Relaxed surfaces of ScMoB4 (P6/mmm)

Miller indices refer to the conventional cell with roughly a = 3.1 Å, c = 6.7 Å. A slab's termination, or an adsorbate's site, needn't be the most stable one. Unless it was free, the lattice is the bulk crystal's, which may come from another functional.

A (10-12) slab (20 B, 5 Mo and 5 Sc atoms), relaxed in RPBE:
30
Lattice="3.0901 0 0 0 8.6685 0 0 0 24.0961" pbc="T T F"
B 1.545 3.327 7.519
B 0 7.972 7.645
Sc 0 5.397 7.759
Mo 1.545 1.028 8.04
B 0 2.831 7.954
B 1.545 7.328 7.987
B 1.545 6.23 9.546
B 0 1.765 9.581
Sc 1.545 3.736 9.952
Mo 0 8.048 9.979
B 1.545 1.216 10.277
B 0 5.672 10.271
B 1.545 0.093 11.675
B 0 4.578 11.706
Sc 0 2.059 12.048
Mo 1.545 6.393 12.048
B 1.545 4.026 12.421
B 0 8.209 12.391
B 1.545 2.903 13.819
B 0 7.115 13.825
Sc 1.545 0.382 14.144
Mo 0 4.739 14.117
B 0 2.353 14.515
B 1.545 6.556 14.551
B 0 1.287 16.142
Mo 1.545 3.091 16.056
B 1.545 5.459 16.109
Sc 0 7.39 16.337
B 0 4.815 16.451
B 1.545 0.791 16.577

A (10-12) slab with H added as an adsorbate (40 B, 1 H, 10 Mo and 10 Sc atoms), relaxed in RPBE with the first 32 atoms held:
61
Lattice="6.1802 0 0 0 8.6685 0 0 0 24.0961" pbc="T T F"
B 1.545 3.327 6.269
B 4.635 3.327 6.269
B 0 7.972 6.395
B 3.09 7.972 6.395
Sc 0 5.397 6.509
Sc 3.09 5.397 6.509
B 0 2.831 6.704
B 3.09 2.831 6.704
B 1.545 7.328 6.737
B 4.635 7.328 6.737
Mo 1.545 1.028 6.79
Mo 4.635 1.028 6.79
B 0 1.765 8.331
B 3.09 1.765 8.331
B 1.545 6.23 8.296
B 4.635 6.23 8.296
Sc 1.545 3.736 8.702
Sc 4.635 3.736 8.702
Mo 0 8.048 8.729
Mo 3.09 8.048 8.729
B 1.545 1.216 9.027
B 4.635 1.216 9.027
B 0 5.672 9.021
B 3.09 5.672 9.021
B 1.545 0.093 10.425
B 4.635 0.093 10.425
B 0 4.578 10.456
B 3.09 4.578 10.456
Sc 0 2.059 10.798
Sc 3.09 2.059 10.798
Mo 1.545 6.393 10.798
Mo 4.635 6.393 10.798
B 3.091 8.21 11.14
B 6.179 8.21 11.14
B 1.545 4.021 11.174
B 4.635 4.026 11.177
B 1.545 2.897 12.571
B 4.635 2.913 12.573
B 3.092 7.111 12.577
B 6.178 7.111 12.577
Sc 1.545 0.374 12.888
Sc 4.635 0.383 12.927
Mo 0.009 4.741 12.875
Mo 3.081 4.741 12.875
B 3.093 2.331 13.271
B 6.177 2.331 13.271
B 1.545 6.558 13.292
B 4.635 6.558 13.3
B 0.001 1.294 14.817
B 3.089 1.294 14.817
Mo 1.545 3.103 14.811
Mo 4.635 3.127 14.815
B 1.545 5.472 14.843
B 4.635 5.458 14.872
Sc 0.007 7.388 15.084
Sc 3.083 7.388 15.084
B 0.003 4.821 15.21
B 3.087 4.821 15.21
B 1.545 0.805 15.324
B 4.635 0.76 15.366
H 4.635 8.667 16.38

A (10-12) slab with S added as an adsorbate (40 B, 10 Mo, 1 S and 10 Sc atoms), relaxed in RPBE with the first 32 atoms held:
61
Lattice="6.1802 0 0 0 8.6685 0 0 0 24.0961" pbc="T T F"
B 1.545 3.327 6.269
B 4.635 3.327 6.269
B 0 7.972 6.395
B 3.09 7.972 6.395
Sc 0 5.397 6.509
Sc 3.09 5.397 6.509
B 0 2.831 6.704
B 3.09 2.831 6.704
B 1.545 7.328 6.737
B 4.635 7.328 6.737
Mo 1.545 1.028 6.79
Mo 4.635 1.028 6.79
B 0 1.765 8.331
B 3.09 1.765 8.331
B 1.545 6.23 8.296
B 4.635 6.23 8.296
Sc 1.545 3.736 8.702
Sc 4.635 3.736 8.702
Mo 0 8.048 8.729
Mo 3.09 8.048 8.729
B 1.545 1.216 9.027
B 4.635 1.216 9.027
B 0 5.672 9.021
B 3.09 5.672 9.021
B 1.545 0.093 10.425
B 4.635 0.093 10.425
B 0 4.578 10.456
B 3.09 4.578 10.456
Sc 0 2.059 10.798
Sc 3.09 2.059 10.798
Mo 1.545 6.393 10.798
Mo 4.635 6.393 10.798
B 0.002 8.21 11.147
B 3.088 8.21 11.147
B 1.545 4.025 11.17
B 4.635 4.022 11.168
B 1.545 2.915 12.561
B 4.635 2.902 12.567
B 3.092 7.113 12.589
B 6.179 7.113 12.589
Sc 1.545 0.391 12.944
Sc 4.635 0.378 12.889
Mo 3.097 4.75 12.856
Mo 6.174 4.75 12.856
B 0.005 2.332 13.262
B 3.085 2.332 13.262
B 1.545 6.568 13.324
B 4.635 6.561 13.308
B 0.001 1.316 14.802
B 3.089 1.316 14.802
Mo 1.545 3.127 14.801
Mo 4.635 3.107 14.797
B 1.545 5.436 14.82
B 4.635 5.473 14.806
B 3.092 4.815 15.188
B 6.179 4.815 15.188
Sc 0.016 7.397 15.176
Sc 3.074 7.397 15.176
B 4.635 0.852 15.297
B 1.545 0.831 15.466
S 1.545 8.375 16.975
